Relaxed point defects in MgZn5O6 (Cmc21)

Each is one defect in a periodic cell, named by the atoms that it adds and removes. Nearby atoms may have rearranged, and its site needn't be the most stable one. Unless it was free, the lattice is the bulk crystal's, which may come from another functional.

One O vacancy (Mg6O35Zn30, charge +2), relaxed in r2SCAN:
71
Lattice="-9.6802 0 0 -4.8401 8.3835 0 0 0 -10.471" pbc="T T T"
Zn -8.057 8.382 -10.468
Zn -1.611 2.789 -10.435
Zn -12.91 5.598 -10.438
Zn -9.667 5.583 -10.432
O -9.68 0.016 -8.495
O -11.278 2.789 -8.463
O -8.083 2.793 -8.474
O -4.828 2.816 -8.479
O -9.684 5.61 -8.461
O -6.438 5.582 -8.495
O -3.239 5.579 -8.465
O -11.283 8.37 -8.478
O -8.083 8.376 -8.491
Zn -6.448 1.865 -8.295
Zn -3.21 1.847 -7.892
Mg -9.684 1.851 -7.858
Zn -11.293 4.657 -7.871
Zn -8.061 4.684 -7.9
Mg -4.848 4.669 -7.854
Zn -12.928 7.448 -7.896
Zn -6.454 7.453 -7.889
Mg -9.672 7.457 -7.849
O -9.67 1.847 -5.895
O -3.245 1.847 -5.895
O -11.293 4.657 -5.876
O -8.044 4.654 -5.902
O -4.861 4.66 -5.891
O -12.919 7.474 -5.898
O -9.675 7.47 -5.886
O -6.455 7.453 -5.9
Zn -1.618 2.786 -5.239
Zn -9.673 5.593 -5.239
Zn -6.46 5.617 -5.206
Zn -3.229 5.594 -5.243
Zn -8.043 8.369 -5.202
Zn -4.869 8.376 -5.205
Zn -8.376 2.971 -5.103
Zn -4.524 2.987 -5.082
Zn -11.3 8.013 -5.079
O -11.28 2.801 -3.273
O -9.678 5.571 -3.272
O -3.24 5.598 -3.276
O -6.446 0.014 -3.229
O -3.241 0.009 -3.246
O -8.081 2.804 -3.24
O -4.85 2.78 -3.233
O -6.444 5.597 -3.249
O -4.841 8.372 -3.249
Zn -8.092 0.924 -2.597
Mg -4.829 0.925 -2.587
Zn -1.618 0.93 -2.604
Mg -9.705 3.739 -2.564
Zn -3.193 3.747 -2.592
Zn -6.459 3.752 -2.597
Zn -11.292 6.478 -2.59
Zn -8.068 6.525 -2.605
Mg -4.842 6.522 -2.599
O -4.828 6.516 -0.65
O -8.056 0.938 -0.631
O -4.843 0.933 -0.636
O -1.61 0.939 -0.639
O -9.692 3.731 -0.629
O -6.446 3.718 -0.63
O -3.208 3.737 -0.641
O -11.287 6.501 -0.639
O -8.072 6.516 -0.639
Zn -8.086 2.814 -0.025
Zn -4.805 2.799 -0.03
Zn -6.447 5.602 -0.001
Zn -11.287 8.355 -0.03
Zn -4.843 8.371 0

One Mg vacancy (Mg5O36Zn30, charge -2), relaxed in r2SCAN:
71
Lattice="-9.6802 0 0 -4.8401 8.3835 0 0 0 -10.471" pbc="T T T"
Zn -6.463 0.012 -10.459
Zn -3.206 0.011 -10.457
Zn -9.674 5.557 -10.452
Zn -9.674 0.018 -10.426
Zn -11.258 2.775 -10.422
Zn -8.091 2.776 -10.422
Zn -4.833 2.793 -10.411
Zn -6.436 5.584 -10.412
Zn -3.233 5.586 -10.411
O -4.839 2.797 -8.451
O -7.955 2.855 -8.542
O -1.723 2.855 -8.544
O -9.68 5.621 -8.486
O -6.453 5.588 -8.452
O -3.229 5.589 -8.451
O -4.84 8.255 -8.544
O -11.264 8.365 -8.492
O -8.097 8.367 -8.49
Zn -6.503 1.858 -7.867
Zn -3.173 1.861 -7.864
Zn -11.266 4.609 -7.865
Zn -8.095 4.609 -7.864
Zn -12.929 7.5 -7.866
Zn -6.43 7.5 -7.865
Mg -4.842 4.659 -7.844
Mg -9.681 7.451 -7.843
O -6.439 1.856 -5.872
O -3.248 1.857 -5.87
O -11.298 4.675 -5.871
O -8.07 4.673 -5.869
O -4.844 4.661 -5.879
O -12.898 7.443 -5.87
O -6.469 7.442 -5.871
O -9.683 7.454 -5.886
O -9.686 1.87 -5.705
Zn -9.684 0.035 -5.295
Zn -11.279 2.781 -5.289
Zn -8.09 2.777 -5.294
Zn -6.462 0 -5.237
Zn -3.225 0 -5.238
Zn -4.845 2.802 -5.237
Zn -9.684 5.593 -5.238
Zn -6.461 5.588 -5.237
Zn -3.228 5.589 -5.238
O -6.431 0.003 -3.253
O -3.246 0.003 -3.254
O -11.305 2.818 -3.255
O -8.055 2.817 -3.258
O -4.84 2.782 -3.256
O -9.68 5.581 -3.253
O -6.44 5.598 -3.254
O -3.239 5.598 -3.255
O -4.839 8.341 -3.26
Zn -8.083 0.942 -2.668
Zn -1.595 0.941 -2.668
Mg -4.838 0.939 -2.605
Mg -9.679 3.713 -2.644
Zn -6.452 3.726 -2.604
Zn -3.23 3.729 -2.604
Zn -11.299 6.517 -2.609
Zn -8.062 6.519 -2.61
Mg -4.839 6.515 -2.602
O -8.06 0.926 -0.694
O -4.835 0.933 -0.652
O -1.611 0.926 -0.693
O -9.676 3.726 -0.695
O -4.836 6.502 -0.662
O -6.438 3.728 -0.646
O -3.234 3.731 -0.646
O -11.29 6.516 -0.637
O -8.06 6.516 -0.638

One interstitial O atom (Mg6O37Zn30, charge -2), loosely relaxed in r2SCAN:
73
Lattice="-9.6802 0 0 -4.8401 8.3835 0 0 0 -10.471" pbc="T T T"
Zn -6.47 0.026 -10.47
Zn -4.873 2.801 -10.465
Zn -12.926 5.63 -10.468
Zn -9.751 0.18 -10.411
Zn -8.261 2.777 -10.411
Zn -6.457 5.611 -10.414
O -9.934 2.007 -9.748
O -4.792 2.819 -8.495
O -9.653 5.598 -8.502
O -3.212 5.556 -8.497
O -11.237 8.368 -8.492
O -8.045 8.375 -8.502
O -6.406 5.576 -8.444
O -7.921 2.831 -8.317
O -4.779 8.261 -8.31
Mg -9.65 1.86 -7.891
Mg -9.643 7.446 -7.9
Zn -6.371 1.846 -7.836
Zn -3.245 1.833 -7.812
Zn -11.266 4.715 -7.808
Zn -8.035 4.669 -7.835
Mg -4.804 4.651 -7.81
Zn -12.832 7.409 -7.834
Zn -6.429 7.441 -7.836
O -1.664 2.841 -7.686
O -9.674 7.466 -5.969
O -9.587 1.831 -5.871
O -6.394 1.85 -5.855
O -12.854 7.428 -5.851
O -3.342 1.804 -5.793
O -8.046 4.699 -5.844
O -4.83 4.668 -5.842
O -11.29 4.8 -5.789
O -6.461 7.429 -5.848
Zn -1.624 2.805 -5.536
Zn -8.019 2.794 -5.306
Zn -14.488 8.377 -5.306
Zn -6.44 5.59 -5.158
Zn -9.654 5.66 -5.242
Zn -8.086 8.344 -5.24
Zn -11.255 8.373 -5.232
Zn -4.848 2.82 -5.137
Zn -12.915 5.605 -5.13
O -11.308 2.832 -3.442
O -6.419 0.011 -3.271
O -8.045 2.816 -3.325
O -9.67 5.66 -3.3
O -14.503 8.363 -3.328
O -8.148 8.352 -3.297
O -4.865 2.812 -3.163
O -6.426 5.606 -3.182
O -3.267 5.63 -3.157
Zn -1.64 0.946 -2.868
Mg -9.686 3.761 -2.841
Zn -8.07 0.95 -2.671
Zn -3.192 3.726 -2.653
Mg -4.841 0.94 -2.59
Zn -11.279 6.539 -2.601
Zn -8.069 6.531 -2.572
Zn -6.507 3.732 -2.524
Mg -4.858 6.588 -2.528
O -1.783 0.829 -0.965
O -9.679 3.928 -0.962
O -7.991 0.897 -0.751
O -4.853 0.947 -0.641
O -6.531 3.722 -0.557
O -3.228 3.736 -0.648
O -11.302 6.541 -0.631
O -8.07 6.53 -0.607
O -4.863 6.604 -0.574
Zn -11.256 2.779 -0.293
Zn -3.221 0.031 -0.011
Zn -9.692 5.568 -0.013

One interstitial O atom (Mg6O37Zn30, charge -1, atomic moments summing to 0.9 μB), relaxed in r2SCAN:
73
Lattice="-9.6802 0 0 -4.8401 8.3835 0 0 0 -10.471" pbc="T T T"
Zn -4.87 2.794 -10.465
Zn -12.913 5.623 -10.467
Zn -9.72 0.105 -10.421
Zn -8.204 2.782 -10.431
Zn -6.457 5.602 -10.418
O -9.925 1.946 -9.778
O -3.209 0.008 -8.506
O -4.824 2.817 -8.497
O -9.66 5.618 -8.499
O -6.421 5.571 -8.451
O -3.22 5.57 -8.5
O -11.254 8.381 -8.496
O -7.987 2.833 -8.39
O -4.805 8.265 -8.383
Mg -9.664 1.838 -7.86
Mg -9.651 7.468 -7.884
Zn -6.414 1.86 -7.844
Zn -3.254 1.856 -7.818
O -1.649 2.854 -7.777
Zn -11.272 4.739 -7.791
Zn -8.055 4.677 -7.834
Mg -4.811 4.655 -7.82
Zn -12.844 7.418 -7.839
Zn -6.455 7.432 -7.834
O -9.596 1.822 -5.863
O -6.421 1.864 -5.871
O -8.052 4.684 -5.852
O -4.834 4.671 -5.857
O -12.872 7.441 -5.868
O -6.454 7.436 -5.856
O -9.67 7.476 -5.947
O -3.312 1.827 -5.805
O -11.285 4.783 -5.781
Zn -11.288 2.811 -5.499
Zn -8.036 2.795 -5.257
Zn -14.494 8.372 -5.258
Zn -6.427 0 -5.24
Zn -4.852 2.82 -5.171
Zn -6.444 5.588 -5.173
Zn -3.238 5.607 -5.16
Zn -9.651 5.657 -5.234
Zn -8.076 8.363 -5.237
O -11.29 2.828 -3.381
O -6.418 0.012 -3.275
O -8.053 2.814 -3.283
O -9.667 5.646 -3.28
O -14.501 8.365 -3.289
O -8.115 8.375 -3.279
O -4.863 2.811 -3.194
O -6.429 5.607 -3.197
O -3.259 5.634 -3.184
Zn -1.621 0.948 -2.82
Mg -9.677 3.765 -2.777
Zn -8.056 0.941 -2.665
Zn -3.207 3.738 -2.681
Mg -4.838 0.945 -2.608
Zn -11.281 6.541 -2.611
Zn -8.063 6.536 -2.591
Zn -6.488 3.739 -2.546
Mg -4.852 6.568 -2.544
O -1.716 0.807 -0.882
O -9.664 3.889 -0.865
O -8.006 0.889 -0.726
O -4.839 0.945 -0.654
O -3.235 3.734 -0.661
O -6.513 3.72 -0.575
O -11.296 6.534 -0.637
O -8.058 6.526 -0.624
O -4.853 6.589 -0.586
Zn -11.287 2.804 -0.279
Zn -6.452 0.018 -0.004
Zn -3.236 0.01 -0.007
Zn -9.681 5.6 -0.006

One interstitial Mg atom (Mg7O36Zn30, charge +2), loosely relaxed in r2SCAN:
73
Lattice="-9.6802 0 0 -4.8401 8.3835 0 0 0 -10.471" pbc="T T T"
Zn -4.85 8.345 -10.463
Mg -9.682 3.804 -9.19
O -6.459 0.011 -8.508
O -3.245 0.013 -8.505
O -11.194 2.844 -8.517
O -8.18 2.836 -8.521
O -4.849 2.821 -8.512
O -9.687 5.556 -8.496
O -6.443 5.591 -8.501
O -3.261 5.591 -8.501
O -4.855 8.357 -8.498
Zn -6.468 1.881 -7.893
Zn -3.226 1.887 -7.896
Mg -4.852 4.665 -7.853
Zn -12.91 7.459 -7.861
Mg -9.694 7.456 -7.874
Zn -6.476 7.457 -7.856
Mg -9.694 1.704 -7.699
Zn -11.463 4.767 -7.641
Zn -7.917 4.783 -7.628
O -6.49 1.886 -5.931
O -3.224 1.887 -5.93
O -4.859 4.667 -5.906
O -9.699 7.448 -5.921
O -12.924 7.451 -5.895
O -6.474 7.451 -5.889
O -9.697 1.848 -5.797
O -11.308 4.664 -5.756
O -8.087 4.667 -5.749
Zn -6.468 0.015 -5.269
Zn -3.255 0.017 -5.268
Zn -4.859 2.802 -5.265
Zn -8.074 2.771 -5.168
Zn -1.641 2.771 -5.164
Zn -6.423 5.613 -5.175
Zn -3.29 5.611 -5.186
Zn -4.857 8.346 -5.187
Zn -9.703 5.648 -5.146
O -6.443 0.02 -3.299
O -3.254 0.022 -3.297
O -4.846 2.778 -3.296
O -11.288 2.798 -3.191
O -8.082 2.799 -3.196
O -9.69 5.594 -3.169
O -6.432 5.605 -3.228
O -3.269 5.607 -3.237
O -4.847 8.344 -3.237
Zn -8.073 0.899 -2.679
Zn -1.62 0.895 -2.678
Zn -6.431 3.736 -2.676
Zn -3.259 3.739 -2.68
Zn -11.343 6.554 -2.685
Zn -8.038 6.556 -2.682
Mg -4.849 0.937 -2.648
Mg -9.683 3.728 -2.595
Mg -4.849 6.519 -2.572
O -8.09 0.869 -0.685
O -4.85 0.931 -0.681
O -1.608 0.878 -0.683
O -6.418 3.752 -0.679
O -3.273 3.753 -0.683
O -11.366 6.558 -0.685
O -8.012 6.564 -0.681
O -9.685 3.749 -0.599
O -4.848 6.507 -0.632
Zn -9.689 5.819 -0.283
Zn -7.878 2.668 -0.169
Zn -1.786 2.693 -0.201
Zn -6.454 0.015 -0.003
Zn -3.239 0.025 0
Zn -4.84 2.778 -0.008
Zn -6.449 5.595 -0.002
Zn -3.247 5.595 0

One interstitial Zn atom (Mg6O36Zn31, charge +2), loosely relaxed in r2SCAN:
73
Lattice="-9.6802 0 0 -4.8401 8.3835 0 0 0 -10.471" pbc="T T T"
Zn -6.448 0.012 -10.456
Zn -3.22 0.011 -10.453
Zn -4.833 2.77 -10.464
Zn -6.433 5.588 -10.463
Zn -3.229 5.588 -10.463
Zn -4.83 8.335 -10.441
Zn -9.685 3.809 -9.184
O -6.446 0.009 -8.485
O -3.232 0.008 -8.483
O -11.21 2.811 -8.479
O -8.151 2.813 -8.48
O -4.839 2.812 -8.491
O -9.678 5.589 -8.474
O -6.428 5.587 -8.489
O -3.247 5.586 -8.489
O -4.838 8.353 -8.476
Zn -6.435 1.863 -7.84
Zn -3.241 1.865 -7.841
Mg -4.838 4.66 -7.839
Zn -12.896 7.453 -7.838
Mg -9.68 7.475 -7.84
Zn -6.459 7.452 -7.838
Mg -9.681 1.708 -7.689
Zn -11.455 4.764 -7.626
Zn -7.903 4.759 -7.633
O -6.472 1.876 -5.889
O -3.214 1.876 -5.888
O -4.842 4.659 -5.891
O -12.907 7.443 -5.874
O -9.683 7.446 -5.895
O -6.457 7.444 -5.875
O -9.683 1.843 -5.786
O -8.075 4.659 -5.751
O -11.29 4.657 -5.746
Zn -6.455 0.003 -5.238
Zn -3.232 0.002 -5.24
Zn -8.065 2.769 -5.156
Zn -4.844 2.8 -5.235
Zn -1.622 2.766 -5.152
Zn -6.415 5.603 -5.172
Zn -3.272 5.603 -5.171
Zn -4.842 8.345 -5.176
Zn -9.682 5.64 -5.135
O -6.432 0.014 -3.273
O -3.244 0.014 -3.273
O -4.839 2.767 -3.269
O -11.281 2.79 -3.183
O -8.074 2.792 -3.187
O -9.678 5.586 -3.168
O -6.42 5.595 -3.223
O -3.255 5.594 -3.223
O -4.837 8.336 -3.225
Zn -8.067 0.896 -2.664
Zn -1.609 0.893 -2.666
Zn -6.429 3.727 -2.659
Zn -3.248 3.728 -2.662
Zn -11.327 6.542 -2.675
Zn -8.03 6.543 -2.677
Mg -4.837 0.927 -2.619
Mg -9.676 3.723 -2.603
Mg -4.837 6.51 -2.563
O -8.077 0.871 -0.668
O -4.834 0.919 -0.652
O -1.59 0.866 -0.667
O -6.412 3.741 -0.661
O -3.255 3.741 -0.663
O -11.343 6.549 -0.674
O -7.999 6.552 -0.675
O -9.672 3.733 -0.62
O -4.832 6.5 -0.622
Zn -1.779 2.673 -0.154
Zn -9.669 5.823 -0.219
Zn -7.888 2.677 -0.139

O in place of one Mg atom (Mg5O37Zn30, charge -2), loosely relaxed in r2SCAN:
72
Lattice="-9.6802 0 0 -4.8401 8.3835 0 0 0 -10.471" pbc="T T T"
Zn -8.06 2.767 -10.451
Zn -14.498 8.38 -10.467
Zn -6.45 0.002 -10.444
Zn -4.807 2.789 -10.412
Zn -6.435 5.583 -10.39
Zn -3.234 5.583 -10.426
O -1.97 3.117 -8.765
O -7.923 2.854 -8.571
O -4.827 8.234 -8.592
O -9.655 5.625 -8.505
O -3.269 5.633 -8.467
O -11.243 8.359 -8.476
O -8.081 8.368 -8.508
O -4.82 2.793 -8.446
O -6.46 5.597 -8.432
Zn -6.489 1.859 -7.862
Zn -8.089 4.59 -7.856
Zn -12.934 7.54 -7.855
Zn -6.405 7.53 -7.856
Zn -3.234 1.799 -7.773
Mg -4.848 4.661 -7.84
Zn -11.29 4.801 -7.845
Mg -9.65 7.451 -7.842
O -10.898 2.333 -7.655
O -6.419 1.845 -5.875
O -11.292 4.703 -5.886
O -8.072 4.659 -5.863
O -4.841 4.659 -5.874
O -12.871 7.42 -5.872
O -9.665 7.444 -5.886
O -6.466 7.441 -5.861
O -3.303 1.835 -5.787
O -9.594 1.792 -5.494
Zn -11.22 2.742 -5.515
Zn -8.034 2.779 -5.259
Zn -4.864 2.815 -5.187
Zn -9.678 5.591 -5.225
Zn -6.465 5.582 -5.242
Zn -3.225 5.573 -5.223
Zn -4.819 8.337 -5.239
Zn -11.286 8.377 -5.236
Zn -8.061 8.367 -5.186
O -11.287 2.81 -3.307
O -12.908 5.594 -3.252
O -6.436 5.586 -3.264
O -11.256 8.373 -3.254
O -8.014 2.807 -3.227
O -4.84 2.773 -3.221
O -9.672 5.576 -3.249
O -4.82 8.299 -3.212
O -8.079 8.368 -3.214
Zn -8.07 0.928 -2.669
Zn -1.573 0.948 -2.727
Mg -9.663 3.693 -2.698
Zn -3.198 3.706 -2.668
Mg -4.832 0.929 -2.591
Zn -6.434 3.731 -2.585
Zn -11.291 6.509 -2.606
Zn -8.049 6.498 -2.605
Mg -4.836 6.476 -2.592
O -8.038 0.913 -0.693
O -1.597 0.912 -0.723
O -9.64 3.721 -0.737
O -3.232 3.738 -0.695
O -4.84 6.478 -0.663
O -4.824 0.925 -0.639
O -6.408 3.734 -0.634
O -11.279 6.506 -0.631
O -8.049 6.507 -0.637
Zn -11.247 2.773 -0.153
Zn -3.188 0.002 -0.002
Zn -9.658 5.542 -0.003

O in place of one Mg atom (Mg5O37Zn30, charge -4), relaxed in r2SCAN:
72
Lattice="-9.6802 0 0 -4.8401 8.3835 0 0 0 -10.471" pbc="T T T"
Zn -9.673 0.017 -10.436
Zn -4.83 2.783 -10.403
Zn -6.485 5.52 -10.341
Zn -3.186 5.511 -10.338
O -7.725 2.911 -8.83
O -1.974 2.916 -8.829
O -9.687 5.628 -8.568
O -11.279 8.323 -8.517
O -8.088 8.323 -8.516
O -4.846 8.273 -8.536
O -4.844 2.755 -8.448
O -6.49 5.532 -8.401
O -3.207 5.537 -8.4
Zn -6.524 1.82 -7.919
Zn -3.163 1.818 -7.913
Zn -12.948 7.43 -7.895
Mg -9.685 7.414 -7.876
Zn -6.42 7.426 -7.89
Zn -11.106 4.411 -7.776
Zn -8.254 4.422 -7.78
Mg -4.846 4.618 -7.84
O -9.678 3.246 -6.883
O -6.504 1.873 -5.928
O -3.176 1.872 -5.924
O -4.845 4.641 -5.877
O -12.914 7.46 -5.894
O -9.688 7.5 -5.915
O -6.457 7.463 -5.89
O -11.398 4.804 -5.767
O -7.971 4.81 -5.762
Zn -11.087 2.793 -5.5
Zn -8.27 2.796 -5.511
Zn -6.482 0.023 -5.256
Zn -3.215 0.02 -5.256
Zn -4.842 2.759 -5.318
Zn -9.686 5.578 -5.293
Zn -6.384 5.628 -5.18
Zn -3.303 5.626 -5.186
Zn -4.845 8.242 -5.138
O -9.671 1.672 -4.785
O -6.445 -0.001 -3.278
O -4.837 2.725 -3.342
O -9.682 5.599 -3.275
O -8.08 8.382 -3.276
O -1.691 2.849 -3.234
O -7.98 2.854 -3.217
O -6.401 5.611 -3.209
O -3.277 5.609 -3.213
O -4.849 8.155 -3.073
Zn -8.162 0.966 -2.794
Zn -1.531 0.963 -2.778
Mg -9.677 3.682 -2.793
Zn -6.397 3.722 -2.671
Zn -3.273 3.721 -2.674
Mg -4.842 0.917 -2.624
Zn -11.309 6.506 -2.648
Zn -8.053 6.505 -2.649
Mg -4.837 6.403 -2.403
O -8.065 0.88 -0.765
O -1.61 0.883 -0.755
O -9.675 3.725 -0.822
O -4.839 0.905 -0.664
O -6.36 3.748 -0.727
O -3.303 3.742 -0.73
O -11.303 6.49 -0.668
O -8.053 6.492 -0.67
O -4.835 6.449 -0.49
Zn -11.277 2.776 -0.17
Zn -8.056 2.777 -0.185
Zn -9.676 5.52 -0.025
Zn -11.329 8.369 -0.016
Zn -8.028 8.369 -0.014

O in place of one Mg atom (Mg5O37Zn30, charge -1, atomic moments summing to 0.9 μB), loosely relaxed in r2SCAN:
72
Lattice="-9.6802 0 0 -4.8401 8.3835 0 0 0 -10.471" pbc="T T T"
Zn -6.456 0.012 -10.462
Zn -8.056 2.783 -10.457
Zn -4.858 2.798 -10.432
Zn -12.911 5.608 -10.439
Zn -6.437 5.602 -10.408
O -7.905 2.889 -8.582
O -1.821 2.857 -8.563
O -4.807 8.224 -8.584
O -4.853 2.826 -8.469
O -9.677 5.596 -8.504
O -6.451 5.631 -8.452
O -3.225 5.567 -8.47
O -11.25 8.355 -8.488
O -8.094 8.369 -8.498
Zn -6.517 1.848 -7.865
O -10.552 1.991 -7.877
Zn -8.064 4.623 -7.865
Zn -12.908 7.494 -7.854
Zn -6.414 7.537 -7.851
Zn -3.374 1.786 -7.79
Zn -11.273 4.736 -7.829
Mg -4.863 4.681 -7.842
Mg -9.667 7.429 -7.848
O -6.427 1.853 -5.879
O -11.293 4.642 -5.878
O -8.064 4.681 -5.876
O -4.842 4.664 -5.88
O -12.889 7.43 -5.873
O -9.674 7.445 -5.892
O -6.456 7.467 -5.867
O -3.259 1.862 -5.844
O -9.66 1.876 -5.619
Zn -9.664 0.021 -5.265
Zn -8.05 2.802 -5.276
Zn -4.862 2.82 -5.202
Zn -1.608 2.758 -5.246
Zn -9.679 5.589 -5.23
Zn -6.457 5.606 -5.241
Zn -3.226 5.577 -5.229
Zn -11.293 8.381 -5.237
Zn -8.065 8.372 -5.209
O -6.422 0 -3.261
O -8.033 2.819 -3.253
O -12.907 5.591 -3.253
O -9.677 5.576 -3.254
O -6.437 5.608 -3.265
O -3.243 0.003 -3.237
O -11.3 2.811 -3.22
O -4.83 2.784 -3.235
O -4.825 8.338 -3.245
Zn -8.065 0.943 -2.673
Zn -1.587 0.922 -2.671
Mg -9.658 3.711 -2.654
Mg -4.839 0.938 -2.6
Zn -6.44 3.745 -2.614
Zn -3.228 3.732 -2.603
Zn -11.29 6.522 -2.615
Zn -8.057 6.514 -2.616
Mg -4.831 6.506 -2.61
O -8.044 0.932 -0.7
O -1.605 0.914 -0.678
O -9.668 3.725 -0.693
O -6.425 3.759 -0.661
O -4.832 6.496 -0.672
O -4.833 0.939 -0.647
O -3.221 3.727 -0.621
O -11.283 6.517 -0.639
O -8.059 6.52 -0.643
Zn -11.26 2.777 -0.119
Zn -9.646 0.003 -0.002
Zn -3.217 0.004 0
Zn -9.663 5.568 -0.007

O in place of one Mg atom (Mg5O37Zn30, charge -3, atomic moments summing to 0.9 μB), loosely relaxed in r2SCAN:
72
Lattice="-9.6802 0 0 -4.8401 8.3835 0 0 0 -10.471" pbc="T T T"
Zn -9.675 5.52 -10.469
Zn -9.674 0.016 -10.422
Zn -4.828 2.779 -10.415
Zn -6.465 5.527 -10.354
Zn -3.204 5.526 -10.354
O -7.792 2.88 -8.769
O -1.881 2.874 -8.776
O -4.838 2.764 -8.46
O -9.684 5.593 -8.521
O -11.271 8.323 -8.515
O -8.092 8.323 -8.517
O -4.841 8.251 -8.529
O -6.49 5.528 -8.407
O -3.199 5.528 -8.407
Zn -6.506 1.819 -7.923
Zn -3.169 1.819 -7.923
Zn -12.935 7.431 -7.898
Mg -9.682 7.41 -7.871
Zn -6.428 7.432 -7.895
Zn -11.162 4.45 -7.797
Zn -8.203 4.455 -7.795
Mg -4.845 4.623 -7.841
O -9.689 3.07 -6.913
O -6.491 1.87 -5.93
O -3.197 1.87 -5.932
O -4.849 4.652 -5.877
O -12.901 7.449 -5.895
O -6.472 7.447 -5.892
O -9.687 7.498 -5.911
O -11.362 4.769 -5.799
O -8.022 4.771 -5.791
Zn -11.173 2.803 -5.452
Zn -8.199 2.804 -5.458
Zn -6.478 0.023 -5.251
Zn -3.218 0.022 -5.252
Zn -4.845 2.768 -5.315
Zn -9.695 5.621 -5.25
Zn -6.421 5.608 -5.192
Zn -3.28 5.611 -5.196
Zn -4.845 8.249 -5.198
O -9.683 1.713 -4.947
O -6.436 0 -3.274
O -3.244 0 -3.275
O -4.838 2.744 -3.339
O -8 2.847 -3.258
O -1.676 2.847 -3.26
O -9.683 5.603 -3.258
O -6.414 5.619 -3.222
O -3.267 5.619 -3.224
O -4.84 8.229 -3.15
Zn -8.117 0.965 -2.752
Zn -1.563 0.963 -2.752
Mg -9.677 3.697 -2.756
Zn -6.413 3.729 -2.671
Zn -3.263 3.732 -2.671
Mg -4.839 0.93 -2.623
Zn -11.309 6.515 -2.618
Zn -8.055 6.515 -2.619
Mg -4.839 6.457 -2.465
O -9.673 3.723 -0.796
O -8.066 0.888 -0.748
O -4.836 0.907 -0.666
O -1.606 0.885 -0.749
O -6.379 3.735 -0.719
O -3.283 3.734 -0.72
O -11.297 6.489 -0.643
O -8.055 6.487 -0.645
O -4.836 6.46 -0.541
Zn -11.276 2.773 -0.147
Zn -8.063 2.778 -0.143
Zn -11.321 8.373 -0.013
Zn -8.031 8.371 -0.014

O in place of one Mg atom (Mg5O37Zn30, charge +1, atomic moments summing to 0.9 μB), loosely relaxed in r2SCAN:
72
Lattice="-9.6802 0 0 -4.8401 8.3835 0 0 0 -10.471" pbc="T T T"
Zn -12.904 5.603 -10.45
Zn -4.854 2.774 -10.448
O -7.855 2.882 -8.587
O -4.811 8.155 -8.587
O -4.755 2.786 -8.471
O -12.856 5.516 -8.472
O -9.663 5.593 -8.496
O -6.411 5.56 -8.51
O -11.244 8.352 -8.504
O -8.064 8.364 -8.498
O -11.12 2.693 -8
Zn -6.422 1.825 -7.889
Zn -8.046 4.654 -7.894
Zn -12.864 7.44 -7.889
Mg -9.656 7.436 -7.85
Zn -6.439 7.433 -7.899
Zn -3.283 1.753 -7.752
Mg -4.818 4.646 -7.843
Zn -11.228 4.758 -7.751
O -9.961 2.019 -7.543
O -9.867 1.974 -6
O -6.5 1.863 -5.909
O -8.111 4.693 -5.913
O -4.867 4.675 -5.883
O -12.934 7.492 -5.908
O -9.699 7.464 -5.897
O -6.503 7.471 -5.916
O -3.307 1.856 -5.804
O -11.326 4.725 -5.804
Zn -8.063 2.848 -5.316
Zn -6.488 5.608 -5.25
Zn -4.889 8.367 -5.32
Zn -6.467 0.002 -5.235
Zn -4.925 2.829 -5.205
Zn -1.812 2.904 -5.154
Zn -9.684 5.638 -5.177
Zn -3.289 5.644 -5.209
Zn -8.102 8.36 -5.183
O -0.017 0.018 -3.352
O -8.118 2.799 -3.353
O -6.448 0.01 -3.267
O -6.463 5.609 -3.279
O -3.254 0.007 -3.224
O -11.302 2.817 -3.213
O -4.863 2.789 -3.24
O -9.691 5.593 -3.22
O -3.261 5.612 -3.241
Zn -8.076 0.938 -2.675
Zn -1.622 0.915 -2.659
Zn -6.492 3.736 -2.667
Mg -4.858 0.937 -2.602
Mg -9.67 3.742 -2.631
Zn -3.279 3.758 -2.607
Zn -11.316 6.534 -2.611
Zn -8.072 6.523 -2.599
Mg -4.865 6.55 -2.641
O -8.063 0.925 -0.706
O -1.599 0.909 -0.66
O -9.661 3.718 -0.66
O -6.44 3.714 -0.695
O -4.826 6.503 -0.691
O -4.835 0.929 -0.649
O -3.211 3.711 -0.607
O -11.289 6.513 -0.638
O -8.055 6.51 -0.632
Zn -11.262 2.771 -0.233
Zn -6.455 0.003 -0.007
Zn -8.049 2.766 -0.012
Zn -9.674 5.586 0
Zn -6.429 5.574 -0.01
Zn -14.487 8.366 -0.013
Zn -8.071 8.377 -0.003
